Relaxed structures: R3m BaTiO3(11-20) on I41/amd CaCrO4(101)

3 cells of BaTiO3(11-20) on 2 of CaCrO4(101), with [0001] along [010]; the film is strained by +3.9% and −2.5% in the plane and +0.4% along its normal. The learned potential PET-MAD placed the film on the substrate, for up to three pairs of terminations. DFT then relaxed up to 6 Å on each side of the interface, with the rest of the substrate held and the rest of the film rigid, and the same atoms of each slab alone.

The interface (21 Ba, 16 Ca, 16 Cr, 127 O and 21 Ti atoms), relaxed in r2SCAN+rVV10:
201
Lattice="-4.3511 5.7582 0 -7.6205 -5.7582 0 0 0 53.76" pbc="T T F"
O -7.112 -0.846 6.851
O -1.126 -0.846 6.851
Cr -6.838 -0.643 8.384
Cr -0.852 -0.643 8.384
O -7.182 -5.421 8.577
O -5.548 0.337 8.577
O -6.584 -2.123 9.152
O -8.195 -0.001 9.154
O -2.209 -0.001 9.154
O -4.95 3.635 9.152
Ca -9.92 1.549 9.558
Ca -3.934 1.549 9.558
Ca -8.356 -1.79 10.778
Ca -2.37 -1.79 10.778
O -7.362 -3.927 11.179
O -10.138 -0.254 11.181
O -4.152 -0.254 11.181
O -5.727 1.831 11.179
O -4.326 -3.268 11.447
O -2.691 2.49 11.447
O -6.759 -0.587 11.86
Cr -11.439 0.401 11.924
Cr -5.453 0.401 11.924
O -5.124 5.171 11.86
Cr -4.09 -3.091 13.07
Cr -2.456 2.668 13.07
O -8.774 -2.105 13.187
O -2.788 -2.105 13.187
O -6.806 -5.142 13.514
O -5.171 0.616 13.514
O -5.392 -2.433 13.838
O -8.164 1.236 13.838
O -2.178 1.236 13.838
O -3.757 3.325 13.838
Ca -7.067 -0.817 14.257
Ca -1.082 -0.817 14.257
Ca -5.709 -4.314 15.439
Ca -4.075 1.444 15.439
O -7.385 -2.699 15.858
O -8.964 -0.609 15.858
O -2.978 -0.609 15.858
O -5.75 3.06 15.858
O -7.606 -5.747 16.182
O -5.971 0.011 16.182
O -4.033 -3.048 16.526
O -2.399 2.711 16.526
Cr -8.702 -2.053 16.621
Cr -2.716 -2.053 16.621
Cr -7.344 -5.549 17.803
Cr -5.709 0.209 17.803
O -6.027 -4.554 17.898
O -4.392 1.204 17.898
O -8.44 -1.855 18.241
O -2.455 -1.855 18.241
O -5.447 -1.234 18.565
O -7.026 0.855 18.565
O -1.04 0.855 18.565
O -3.813 4.524 18.565
Ca -4.351 -3.288 18.984
Ca -2.716 2.47 18.984
Ca -7.344 -1.026 20.166
Ca -1.358 -1.026 20.166
O -6.248 -3.08 20.585
O -9.02 0.589 20.585
O -3.034 0.589 20.585
O -4.613 2.679 20.585
O -9.241 -2.459 20.909
O -3.255 -2.459 20.909
O -7.281 -5.48 21.187
O -5.644 0.26 21.209
Cr -5.966 -4.503 21.338
Cr -4.336 1.243 21.347
Cr -8.992 -2.287 22.507
Cr -3.006 -2.236 22.52
O -7.603 -1.387 22.59
O -1.745 -1.196 22.565
O -5.743 -4.303 22.951
O -4.122 1.369 22.978
O -10.26 -1.506 23.131
O -8.851 -3.754 23.219
O -4.293 -1.613 23.341
O -6.992 2.136 23.311
Ca -7.614 -5.742 23.476
Ca -6.072 -0.067 23.552
O -4.59 3.767 24.869
O -7.936 0.197 25.021
Ca -3.047 1.975 25.127
Ca -8.695 2.423 25.234
O -1.443 0.291 25.276
O -9.114 -2.159 25.481
O -6.352 -1.865 25.507
Cr -7.852 -1.226 25.847
Cr -5.542 4.568 25.921
O -2.626 -1.942 26.125
O -4.047 1.589 27.198
O -4.723 4.717 27.342
O -8.026 -0.894 27.436
O -8.487 1.922 27.434
O -7.983 -3.885 27.531
Ba -10.098 -2.349 28.648
Ba -6.155 -2.372 28.749
Ti -8.047 -5.092 28.77
O -10.255 0.369 28.822
O -6.148 0.429 28.753
Ti -8.451 0.689 28.755
Ti -4.304 0.679 28.758
Ba -6.493 3.302 28.831
O -2.28 0.314 28.851
O -4.166 -1.087 30.109
O -4.313 1.937 30.066
O -8.005 -3.883 30.212
O -8.16 -1.053 30.176
O -8.357 1.856 30.18
O -4.51 4.684 30.207
O -10.061 -2.457 31.585
O -6.054 -2.455 31.566
Ti -8.204 -2.281 31.561
Ti -4.201 -2.283 31.575
Ba -10.321 0.519 31.6
Ba -6.32 0.506 31.571
Ba -2.325 0.514 31.592
O -6.418 3.281 31.579
Ti -4.538 3.496 31.589
O -4.17 -1.03 32.947
O -7.977 -3.92 33.041
O -8.156 -1.029 32.967
O -8.342 1.846 33.028
O -4.344 1.821 33.014
O -4.533 4.727 32.984
Ti -8.023 -5.168 34.415
Ba -10.135 -2.365 34.415
Ba -6.145 -2.365 34.415
O -10.218 0.416 34.416
O -6.228 0.416 34.416
O -2.237 0.416 34.416
Ti -8.384 0.59 34.415
Ti -4.393 0.591 34.415
Ba -6.505 3.394 34.415
O -7.98 -3.912 35.81
O -8.341 1.847 35.81
O -4.35 1.847 35.81
O -8.161 -1.032 35.86
O -4.171 -1.032 35.86
O -4.532 4.726 35.86
O -10.038 -2.463 37.254
O -6.047 -2.463 37.254
Ti -8.203 -2.289 37.253
Ti -4.213 -2.289 37.253
Ba -10.316 0.514 37.254
Ba -6.325 0.515 37.254
Ba -2.335 0.514 37.254
O -6.408 3.295 37.254
Ti -4.574 3.47 37.253
O -8.161 -1.032 38.648
O -4.17 -1.032 38.648
O -4.531 4.726 38.648
O -7.981 -3.911 38.698
O -8.342 1.847 38.698
O -4.351 1.847 38.698
Ti -8.023 -5.168 40.091
Ba -10.135 -2.365 40.092
Ba -6.145 -2.365 40.092
O -10.218 0.416 40.092
O -6.228 0.416 40.092
O -2.237 0.416 40.092
Ti -8.384 0.59 40.091
Ti -4.393 0.591 40.091
Ba -6.505 3.394 40.092
O -7.98 -3.912 41.486
O -8.161 -1.032 41.536
O -4.171 -1.032 41.536
O -8.341 1.847 41.486
O -4.35 1.847 41.486
O -4.532 4.726 41.536
O -10.046 -2.45 42.949
O -6.056 -2.45 42.949
Ba -10.32 0.506 42.9
Ba -6.329 0.506 42.9
Ba -2.339 0.506 42.9
O -6.416 3.308 42.949
Ti -8.195 -2.274 42.951
Ti -4.204 -2.274 42.951
Ti -4.565 3.484 42.951
O -7.994 -3.903 44.268
O -8.354 1.855 44.268
O -4.364 1.855 44.268
O -8.141 -1.107 44.396
O -4.15 -1.107 44.396
O -4.511 4.652 44.396
Ti -8.005 -5.021 45.692
Ti -8.365 0.737 45.692
Ti -4.375 0.737 45.692
O -10.244 0.327 45.775
O -6.253 0.327 45.775
O -2.263 0.327 45.775
Ba -10.069 -2.383 45.859
Ba -6.078 -2.383 45.859
Ba -6.439 3.375 45.859
O -7.972 -3.799 46.922
O -8.333 1.96 46.922
O -4.342 1.96 46.922

The strained slab of R3m BaTiO3(11-20) alone (21 Ba, 63 O and 21 Ti atoms), relaxed in r2SCAN+rVV10:
105
Lattice="-4.3511 5.7582 0 -7.6205 -5.7582 0 0 0 33.6" pbc="T T F"
O -7.959 -3.88 7.138
O -8.319 1.878 7.138
O -4.329 1.879 7.139
Ba -10.062 -2.466 8.198
Ba -6.072 -2.466 8.198
Ba -6.433 3.292 8.197
O -10.237 0.257 8.299
O -6.246 0.257 8.298
O -2.256 0.257 8.298
Ti -7.991 -5.102 8.368
Ti -8.351 0.656 8.369
Ti -4.361 0.657 8.368
O -8.132 -1.188 9.647
O -4.142 -1.188 9.647
O -4.503 4.571 9.647
O -7.981 -3.984 9.793
O -8.341 1.774 9.793
O -4.351 1.774 9.793
O -10.038 -2.531 11.101
O -6.048 -2.531 11.101
Ti -8.183 -2.349 11.1
Ti -4.192 -2.349 11.1
O -6.408 3.227 11.101
Ti -4.553 3.409 11.1
Ba -10.305 0.429 11.152
Ba -6.315 0.428 11.152
Ba -2.325 0.428 11.152
O -8.154 -1.094 12.489
O -4.164 -1.094 12.489
O -4.524 4.664 12.489
O -7.967 -3.987 12.587
O -8.328 1.771 12.587
O -4.337 1.771 12.587
Ba -10.126 -2.434 13.963
Ba -6.136 -2.434 13.963
O -10.209 0.347 13.963
O -6.219 0.347 13.963
O -2.228 0.347 13.963
Ti -8.375 0.521 13.962
Ti -4.384 0.521 13.962
Ti -0.394 0.521 13.962
Ba -6.496 3.324 13.963
O -7.971 -3.981 15.357
O -8.152 -1.102 15.407
O -4.162 -1.101 15.407
O -8.332 1.777 15.357
O -4.341 1.777 15.357
O -4.523 4.657 15.407
O -10.029 -2.533 16.802
O -6.038 -2.533 16.802
Ti -8.194 -2.358 16.801
Ti -4.204 -2.358 16.801
Ba -10.307 0.445 16.801
Ba -6.316 0.445 16.801
Ba -2.326 0.445 16.801
O -6.399 3.226 16.802
Ti -4.565 3.4 16.801
O -7.972 -3.981 18.245
O -8.152 -1.102 18.195
O -4.161 -1.102 18.195
O -8.333 1.778 18.245
O -4.342 1.778 18.245
O -4.522 4.656 18.195
Ba -10.126 -2.434 19.639
Ba -6.136 -2.434 19.639
O -10.209 0.347 19.64
O -6.219 0.347 19.64
O -2.228 0.347 19.64
Ti -8.375 0.521 19.639
Ti -4.384 0.521 19.639
Ti -0.394 0.521 19.639
Ba -6.496 3.324 19.639
O -7.971 -3.981 21.033
O -8.332 1.777 21.033
O -4.341 1.777 21.033
O -8.152 -1.102 21.084
O -4.162 -1.101 21.084
O -4.523 4.657 21.084
Ba -10.311 0.437 22.447
Ba -6.32 0.437 22.447
Ba -2.33 0.437 22.447
O -10.037 -2.519 22.496
O -6.047 -2.519 22.496
Ti -8.186 -2.343 22.498
Ti -4.195 -2.343 22.498
O -6.407 3.239 22.496
Ti -4.556 3.415 22.498
O -7.985 -3.973 23.815
O -8.345 1.786 23.815
O -4.355 1.786 23.815
O -8.132 -1.176 23.944
O -4.141 -1.176 23.944
O -4.502 4.582 23.944
Ti -7.996 -5.091 25.239
Ti -8.356 0.667 25.239
Ti -4.366 0.667 25.239
O -10.235 0.258 25.322
O -6.244 0.258 25.322
O -2.254 0.258 25.322
Ba -10.06 -2.452 25.406
Ba -6.069 -2.452 25.406
Ba -6.43 3.306 25.406
O -7.963 -3.868 26.469
O -8.324 1.89 26.469
O -4.333 1.89 26.469

The interface (21 Ba, 16 Ca, 16 Cr, 127 O and 21 Ti atoms), relaxed in r2SCAN+rVV10:
201
Lattice="-4.3511 5.7582 0 -7.6205 -5.7582 0 0 0 51.84" pbc="T T F"
Ca -6.788 -5.125 6.804
O -8.465 -3.543 6.779
O -10.089 -1.422 6.774
O -4.103 -1.422 6.774
Ca -5.153 0.633 6.804
O -6.831 2.215 6.779
O -7.006 -0.758 7.296
O -1.021 -0.758 7.296
O -9.422 1.915 7.442
O -3.437 1.915 7.442
Cr -9.739 -2.834 7.51
Cr -3.754 -2.834 7.51
Cr -6.796 -0.61 8.89
Cr -0.81 -0.61 8.89
O -7.109 -5.372 9.024
O -5.474 0.386 9.024
O -9.481 -2.631 9.123
O -3.495 -2.631 9.123
O -6.542 -2.061 9.608
O -8.116 0.032 9.617
O -2.13 0.032 9.617
O -4.907 3.697 9.608
Ca -5.394 -4.075 9.997
Ca -3.759 1.683 9.997
Ca -8.446 -1.857 11.174
Ca -2.46 -1.857 11.174
O -7.329 -3.897 11.604
O -10.102 -0.228 11.604
O -4.116 -0.228 11.604
O -5.695 1.861 11.604
O -4.336 -3.277 11.928
O -2.702 2.482 11.928
O -6.75 -0.577 12.272
O -0.764 -0.577 12.272
Cr -7.067 -5.34 12.367
Cr -5.433 0.418 12.367
Cr -4.075 -3.079 13.549
Cr -2.44 2.679 13.549
O -8.743 -2.084 13.644
O -2.758 -2.084 13.644
O -6.806 -5.142 13.988
O -5.171 0.616 13.988
O -5.392 -2.433 14.312
O -8.164 1.236 14.312
O -2.178 1.236 14.312
O -3.757 3.325 14.312
Ca -7.067 -0.817 14.731
Ca -1.082 -0.817 14.731
Ca -5.709 -4.314 15.913
Ca -4.075 1.444 15.913
O -7.385 -2.699 16.332
O -8.964 -0.609 16.332
O -2.978 -0.609 16.332
O -5.75 3.06 16.332
O -7.606 -5.747 16.656
O -5.971 0.011 16.656
O -4.033 -3.048 17
O -2.399 2.711 17
Cr -8.702 -2.053 17.095
Cr -2.716 -2.053 17.095
Cr -7.344 -5.549 18.276
Cr -5.709 0.209 18.276
O -6.027 -4.554 18.371
O -4.392 1.204 18.371
O -8.44 -1.855 18.715
O -2.455 -1.855 18.715
O -5.447 -1.234 19.039
O -7.026 0.855 19.039
O -1.04 0.855 19.039
O -3.813 4.524 19.039
Ca -8.681 2.476 19.467
Ca -2.729 2.482 19.455
Ca -1.442 -1.022 20.628
Ca -7.306 -1.041 20.651
O -3.099 0.594 20.939
O -6.223 -3.114 21.022
O -8.941 0.601 21.021
O -4.681 2.693 21.061
O -9.287 -2.425 21.413
O -11.55 0.164 21.512
Cr -10.285 1.2 21.734
O -7.742 3.165 21.678
O -5.664 0.221 21.801
Cr -4.358 1.244 21.785
Cr -8.909 -2.396 23.005
O -7.565 -1.461 23.111
O -1.902 -1.079 23.153
Cr -7.364 3.456 23.244
O -3.93 1.463 23.312
O -10.106 1.304 23.351
O -8.576 -3.876 23.593
Ca -4.235 5.469 23.723
O -10.116 -1.8 23.958
O -6.652 2.181 23.968
O -4.312 -1.881 24.183
Ca -5.968 -0.102 24.166
O -7.903 0.215 25.607
O -7.732 -5.306 25.762
O -4.388 0.589 25.762
Ba -2.317 1.978 26.018
Ba -5.696 -3.843 26.205
O -6.002 -1.252 26.811
O -10.095 -1.005 26.92
O -2.134 -0.986 26.888
Ba -6.369 2.039 26.872
Ti -8.232 -0.81 27.015
Ti -4.224 -0.693 26.994
Ti -4.595 5.041 27.129
O -8.033 -2.53 28.129
O -4.004 -2.509 28.229
O -4.391 3.284 28.176
O -8.161 0.448 28.313
O -4.283 0.418 28.405
O -7.861 -5.343 28.467
Ti -8.101 -3.665 29.601
O -5.927 -3.861 29.688
Ba -6.188 -0.924 29.733
O -6.261 1.907 29.68
O -2.31 1.908 29.696
Ti -8.466 2.074 29.662
Ti -4.42 2.078 29.661
Ba -10.17 -0.896 29.753
Ba -2.239 -0.882 29.774
O -8.039 -2.422 31.021
O -4.397 3.332 31.047
O -4.054 -2.428 31.064
O -8.206 0.434 31.15
O -7.851 -5.328 31.177
O -4.224 0.446 31.165
Ba -6.02 -3.767 32.534
O -10.093 -0.986 32.535
O -6.103 -0.986 32.535
O -2.112 -0.986 32.535
Ti -8.259 -0.812 32.534
Ti -4.268 -0.812 32.534
Ba -6.381 1.991 32.534
Ba -2.39 1.991 32.534
Ti -4.629 4.946 32.534
O -7.856 -5.314 33.929
O -8.216 0.444 33.929
O -4.226 0.444 33.929
O -8.037 -2.434 33.979
O -4.046 -2.434 33.979
O -4.407 3.324 33.979
O -5.922 -3.865 35.373
Ti -8.079 -3.691 35.372
Ba -10.191 -0.888 35.372
Ba -6.2 -0.888 35.372
Ba -2.21 -0.888 35.372
O -6.283 1.893 35.373
O -2.293 1.893 35.373
Ti -8.439 2.067 35.372
Ti -4.449 2.067 35.372
O -7.856 -5.314 36.817
O -8.036 -2.435 36.767
O -4.045 -2.435 36.767
O -8.217 0.445 36.817
O -4.226 0.445 36.817
O -4.406 3.323 36.767
Ba -6.02 -3.767 38.211
O -10.093 -0.986 38.211
O -6.103 -0.986 38.211
O -2.112 -0.986 38.211
Ti -8.259 -0.812 38.21
Ti -4.268 -0.812 38.21
Ba -6.381 1.991 38.211
Ba -2.39 1.991 38.211
Ti -4.629 4.946 38.21
O -7.856 -5.314 39.605
O -8.216 0.444 39.605
O -4.226 0.444 39.605
O -8.037 -2.434 39.655
O -4.046 -2.434 39.655
O -4.407 3.324 39.655
Ba -10.195 -0.896 41.018
Ba -6.204 -0.896 41.018
Ba -2.214 -0.896 41.018
O -5.931 -3.852 41.068
Ti -8.07 -3.676 41.069
O -6.292 1.906 41.068
O -2.301 1.906 41.068
Ti -8.431 2.082 41.069
Ti -4.44 2.082 41.069
O -7.869 -5.306 42.386
O -8.23 0.453 42.386
O -4.239 0.453 42.386
O -8.016 -2.509 42.515
O -4.026 -2.509 42.515
O -4.386 3.249 42.515
Ti -8.241 -0.666 43.81
Ti -4.25 -0.666 43.81
Ti -4.611 5.093 43.81
O -10.119 -1.075 43.894
O -6.128 -1.075 43.894
O -2.138 -1.075 43.894
Ba -5.953 -3.785 43.978
Ba -6.314 1.973 43.978
Ba -2.324 1.973 43.978
O -7.847 -5.201 45.04
O -8.208 0.557 45.04
O -4.218 0.557 45.04
